Relaxed structures from a DFT study of N2O adsorbed on bare wurtzite ZnO(10-10)

They can include metastable forms and reference structures, such as a clean host or a free molecule. Learned potentials proposed many of the starting structures, and made any amorphous part.

A slab (N2O65Zn64), relaxed in r2SCAN+rVV10 with the first 64 atoms held:
131
Lattice="12.9027 0 0 0 10.3924 0 0 0 26" pbc="T T F"
O 1.611 1.972 5
O 4.837 1.972 5
O 8.062 1.972 5
O 11.288 1.972 5
O 1.611 7.168 5
O 4.837 7.168 5
O 8.062 7.168 5
O 11.288 7.168 5
Zn 1.607 0.163 5.344
Zn 4.833 0.163 5.344
Zn 8.059 0.163 5.344
Zn 11.284 0.163 5.344
Zn 1.607 5.359 5.344
Zn 4.833 5.359 5.344
Zn 8.059 5.359 5.344
Zn 11.284 5.359 5.344
Zn 3.224 2.578 5.815
Zn 6.45 2.578 5.815
Zn 9.675 2.578 5.815
Zn 12.901 2.578 5.815
Zn 3.224 7.774 5.815
Zn 6.45 7.774 5.815
Zn 9.675 7.774 5.815
Zn 12.901 7.774 5.815
O 3.22 4.541 5.964
O 6.446 4.541 5.964
O 9.671 4.541 5.964
O 12.897 4.541 5.964
O 3.22 9.737 5.964
O 6.446 9.737 5.964
O 9.671 9.737 5.964
O 12.897 9.737 5.964
O 0.003 1.941 7.765
O 3.228 1.941 7.765
O 6.454 1.941 7.765
O 9.68 1.941 7.765
O 0.003 7.137 7.765
O 3.228 7.137 7.765
O 6.454 7.137 7.765
O 9.68 7.137 7.765
Zn -0.001 5.179 7.878
Zn 3.225 5.179 7.878
Zn 6.45 5.179 7.878
Zn 9.676 5.179 7.878
Zn -0.001 10.376 7.878
Zn 3.225 10.376 7.878
Zn 6.45 10.376 7.878
Zn 9.676 10.376 7.878
Zn 1.616 2.556 8.675
Zn 4.841 2.556 8.675
Zn 8.067 2.556 8.675
Zn 11.293 2.556 8.675
Zn 1.616 7.752 8.675
Zn 4.841 7.752 8.675
Zn 8.067 7.752 8.675
Zn 11.293 7.752 8.675
O 1.612 4.53 8.758
O 4.838 4.53 8.758
O 8.064 4.53 8.758
O 11.289 4.53 8.758
O 1.612 9.726 8.758
O 4.838 9.726 8.758
O 8.064 9.726 8.758
O 11.289 9.726 8.758
O 1.614 1.93 10.556
O 4.829 1.938 10.564
O 8.065 1.932 10.559
O 11.302 1.938 10.564
Zn 1.613 5.152 10.641
Zn 4.841 5.152 10.641
Zn 8.065 5.155 10.641
Zn 11.288 5.152 10.64
O 1.614 7.128 10.558
O 4.843 7.128 10.557
O 8.066 7.131 10.561
O 11.287 7.127 10.557
Zn 8.065 10.35 10.644
Zn 1.614 10.353 10.636
Zn 4.84 10.358 10.639
Zn 11.289 10.358 10.638
Zn 6.449 2.581 11.436
Zn 9.682 2.581 11.435
Zn -0.001 7.77 11.435
Zn 3.229 7.771 11.436
Zn 6.452 7.78 11.439
Zn 9.679 7.78 11.439
Zn 0.018 2.585 11.462
Zn 3.21 2.584 11.463
O 3.228 4.542 11.546
O 12.901 4.543 11.546
O 0 9.73 11.544
O 3.227 9.73 11.546
O 6.454 4.539 11.553
O 9.676 4.539 11.553
O 6.45 9.738 11.556
O 9.68 9.738 11.557
O 3.231 7.134 13.348
O 12.9 7.135 13.348
O 0.014 1.95 13.362
O 3.212 1.95 13.364
O 6.452 1.945 13.351
O 9.678 1.945 13.351
O 6.451 7.145 13.354
O 9.681 7.146 13.355
Zn 0.01 5.162 13.494
Zn 3.217 5.161 13.494
Zn 6.45 5.18 13.499
Zn 9.681 5.18 13.5
Zn 0 10.379 13.47
Zn 3.227 10.38 13.473
Zn 6.448 10.375 13.506
Zn 9.683 10.375 13.506
Zn 4.833 2.764 13.957
Zn 8.065 2.771 13.961
Zn 11.297 2.765 13.955
Zn 1.614 7.946 13.955
Zn 4.836 7.963 13.967
Zn 8.065 7.963 13.967
Zn 11.295 7.965 13.969
Zn 1.613 2.713 14.165
O 1.613 4.567 14.312
O 4.839 4.572 14.316
O 8.065 4.578 14.317
O 11.292 4.572 14.316
O 1.613 9.758 14.304
O 4.829 9.773 14.326
O 8.065 9.771 14.32
O 11.303 9.774 14.327
N 1.591 1.727 16.145
N 1.546 0.733 16.678
O 1.499 10.124 17.269

A slab (N2O65Zn64), relaxed in r2SCAN+rVV10 with the first 64 atoms held:
131
Lattice="12.9027 0 0 0 10.3924 0 0 0 26" pbc="T T F"
O 1.611 1.972 5
O 4.837 1.972 5
O 8.062 1.972 5
O 11.288 1.972 5
O 1.611 7.168 5
O 4.837 7.168 5
O 8.062 7.168 5
O 11.288 7.168 5
Zn 1.607 0.163 5.344
Zn 4.833 0.163 5.344
Zn 8.059 0.163 5.344
Zn 11.284 0.163 5.344
Zn 1.607 5.359 5.344
Zn 4.833 5.359 5.344
Zn 8.059 5.359 5.344
Zn 11.284 5.359 5.344
Zn 3.224 2.578 5.815
Zn 6.45 2.578 5.815
Zn 9.675 2.578 5.815
Zn 12.901 2.578 5.815
Zn 3.224 7.774 5.815
Zn 6.45 7.774 5.815
Zn 9.675 7.774 5.815
Zn 12.901 7.774 5.815
O 3.22 4.541 5.964
O 6.446 4.541 5.964
O 9.671 4.541 5.964
O 12.897 4.541 5.964
O 3.22 9.737 5.964
O 6.446 9.737 5.964
O 9.671 9.737 5.964
O 12.897 9.737 5.964
O 0.003 1.941 7.765
O 3.228 1.941 7.765
O 6.454 1.941 7.765
O 9.68 1.941 7.765
O 0.003 7.137 7.765
O 3.228 7.137 7.765
O 6.454 7.137 7.765
O 9.68 7.137 7.765
Zn -0.001 5.179 7.878
Zn 3.225 5.179 7.878
Zn 6.45 5.179 7.878
Zn 9.676 5.179 7.878
Zn -0.001 10.376 7.878
Zn 3.225 10.376 7.878
Zn 6.45 10.376 7.878
Zn 9.676 10.376 7.878
Zn 1.616 2.556 8.675
Zn 4.841 2.556 8.675
Zn 8.067 2.556 8.675
Zn 11.293 2.556 8.675
Zn 1.616 7.752 8.675
Zn 4.841 7.752 8.675
Zn 8.067 7.752 8.675
Zn 11.293 7.752 8.675
O 1.612 4.53 8.758
O 4.838 4.53 8.758
O 8.064 4.53 8.758
O 11.289 4.53 8.758
O 1.612 9.726 8.758
O 4.838 9.726 8.758
O 8.064 9.726 8.758
O 11.289 9.726 8.758
O 1.625 1.938 10.564
O 4.84 1.93 10.556
O 8.055 1.938 10.564
O 11.291 1.932 10.559
Zn 1.611 5.152 10.64
Zn 4.839 5.152 10.641
Zn 8.067 5.152 10.64
Zn 11.29 5.155 10.641
O 1.611 7.128 10.557
O 4.84 7.128 10.558
O 8.069 7.127 10.557
O 11.291 7.131 10.561
Zn 11.291 10.35 10.644
Zn 1.613 10.358 10.638
Zn 4.839 10.353 10.636
Zn 8.066 10.357 10.638
Zn 0.005 2.581 11.436
Zn 9.675 2.58 11.436
Zn 0.002 7.78 11.439
Zn 3.225 7.77 11.436
Zn 6.455 7.771 11.435
Zn 9.678 7.78 11.439
Zn 3.244 2.585 11.462
Zn 6.436 2.584 11.463
O 3.224 4.543 11.546
O 6.454 4.542 11.546
O 3.226 9.73 11.545
O 6.452 9.73 11.545
O 9.68 4.539 11.553
O 12.901 4.539 11.553
O 0.003 9.738 11.557
O 9.675 9.738 11.556
O 3.223 7.135 13.348
O 6.456 7.134 13.348
O 0.001 1.945 13.351
O 3.24 1.95 13.363
O 6.439 1.95 13.364
O 9.678 1.945 13.351
O 0.003 7.146 13.354
O 9.676 7.145 13.354
Zn 0.004 5.18 13.5
Zn 3.236 5.162 13.494
Zn 6.443 5.161 13.493
Zn 9.675 5.18 13.499
Zn 0.006 10.375 13.506
Zn 3.226 10.379 13.47
Zn 6.453 10.38 13.473
Zn 9.673 10.375 13.506
Zn 1.62 2.764 13.956
Zn 8.059 2.765 13.956
Zn 11.291 2.771 13.961
Zn 4.839 7.946 13.955
Zn 1.618 7.965 13.968
Zn 8.061 7.963 13.968
Zn 11.291 7.963 13.967
Zn 4.839 2.713 14.165
O 1.614 4.571 14.316
O 4.839 4.567 14.312
O 8.064 4.572 14.316
O 11.291 4.578 14.317
O 1.625 9.774 14.327
O 4.839 9.758 14.305
O 8.054 9.772 14.326
O 11.291 9.771 14.321
N 4.83 1.727 16.145
N 4.806 0.733 16.679
O 4.782 10.124 17.271

A slab (N2O65Zn64), relaxed in r2SCAN+rVV10 with the first 64 atoms held:
131
Lattice="12.9027 0 0 0 10.3924 0 0 0 26" pbc="T T F"
O 1.611 1.972 5
O 4.837 1.972 5
O 8.062 1.972 5
O 11.288 1.972 5
O 1.611 7.168 5
O 4.837 7.168 5
O 8.062 7.168 5
O 11.288 7.168 5
Zn 1.607 0.163 5.344
Zn 4.833 0.163 5.344
Zn 8.059 0.163 5.344
Zn 11.284 0.163 5.344
Zn 1.607 5.359 5.344
Zn 4.833 5.359 5.344
Zn 8.059 5.359 5.344
Zn 11.284 5.359 5.344
Zn 3.224 2.578 5.815
Zn 6.45 2.578 5.815
Zn 9.675 2.578 5.815
Zn 12.901 2.578 5.815
Zn 3.224 7.774 5.815
Zn 6.45 7.774 5.815
Zn 9.675 7.774 5.815
Zn 12.901 7.774 5.815
O 3.22 4.541 5.964
O 6.446 4.541 5.964
O 9.671 4.541 5.964
O 12.897 4.541 5.964
O 3.22 9.737 5.964
O 6.446 9.737 5.964
O 9.671 9.737 5.964
O 12.897 9.737 5.964
O 0.003 1.941 7.765
O 3.228 1.941 7.765
O 6.454 1.941 7.765
O 9.68 1.941 7.765
O 0.003 7.137 7.765
O 3.228 7.137 7.765
O 6.454 7.137 7.765
O 9.68 7.137 7.765
Zn -0.001 5.179 7.878
Zn 3.225 5.179 7.878
Zn 6.45 5.179 7.878
Zn 9.676 5.179 7.878
Zn -0.001 10.376 7.878
Zn 3.225 10.376 7.878
Zn 6.45 10.376 7.878
Zn 9.676 10.376 7.878
Zn 1.616 2.556 8.675
Zn 4.841 2.556 8.675
Zn 8.067 2.556 8.675
Zn 11.293 2.556 8.675
Zn 1.616 7.752 8.675
Zn 4.841 7.752 8.675
Zn 8.067 7.752 8.675
Zn 11.293 7.752 8.675
O 1.612 4.53 8.758
O 4.838 4.53 8.758
O 8.064 4.53 8.758
O 11.289 4.53 8.758
O 1.612 9.726 8.758
O 4.838 9.726 8.758
O 8.064 9.726 8.758
O 11.289 9.726 8.758
O 1.625 1.938 10.565
O 4.84 1.93 10.556
O 8.055 1.938 10.564
O 11.291 1.932 10.559
Zn 1.611 5.152 10.64
Zn 4.839 5.152 10.641
Zn 8.067 5.152 10.64
Zn 11.29 5.155 10.641
O 1.611 7.128 10.557
O 4.84 7.128 10.558
O 8.069 7.128 10.557
O 11.291 7.131 10.561
Zn 1.613 10.358 10.638
Zn 4.839 10.353 10.636
Zn 8.066 10.358 10.638
Zn 11.29 10.35 10.644
Zn 0.005 2.581 11.436
Zn 9.675 2.581 11.436
Zn 0.002 7.78 11.439
Zn 3.225 7.771 11.436
Zn 6.455 7.77 11.435
Zn 9.678 7.78 11.44
Zn 3.244 2.584 11.463
Zn 6.436 2.585 11.462
O 3.224 4.542 11.546
O 6.454 4.543 11.546
O 3.226 9.731 11.546
O 6.452 9.73 11.544
O -0.001 4.539 11.553
O 9.68 4.539 11.553
O 0.003 9.738 11.556
O 9.675 9.739 11.557
O 3.223 7.134 13.348
O 6.457 7.135 13.348
O 0.002 1.945 13.352
O 6.439 1.95 13.363
O 9.679 1.945 13.351
O 3.241 1.95 13.365
O 0.003 7.146 13.354
O 9.676 7.146 13.355
Zn 0.004 5.18 13.499
Zn 3.236 5.161 13.494
Zn 6.444 5.162 13.494
Zn 9.675 5.181 13.5
Zn 0.005 10.375 13.506
Zn 3.226 10.38 13.473
Zn 6.453 10.379 13.47
Zn 9.673 10.375 13.506
Zn 1.62 2.765 13.957
Zn 8.059 2.765 13.955
Zn 11.291 2.771 13.961
Zn 4.84 7.946 13.955
Zn 1.618 7.964 13.967
Zn 8.061 7.965 13.969
Zn 11.291 7.963 13.967
Zn 4.84 2.714 14.165
O 1.615 4.572 14.316
O 4.84 4.567 14.313
O 8.064 4.571 14.316
O 11.291 4.578 14.317
O 1.625 9.773 14.326
O 4.84 9.758 14.304
O 8.053 9.774 14.327
O 11.29 9.771 14.321
N 4.86 1.727 16.144
N 4.904 0.734 16.677
O 4.949 10.124 17.269
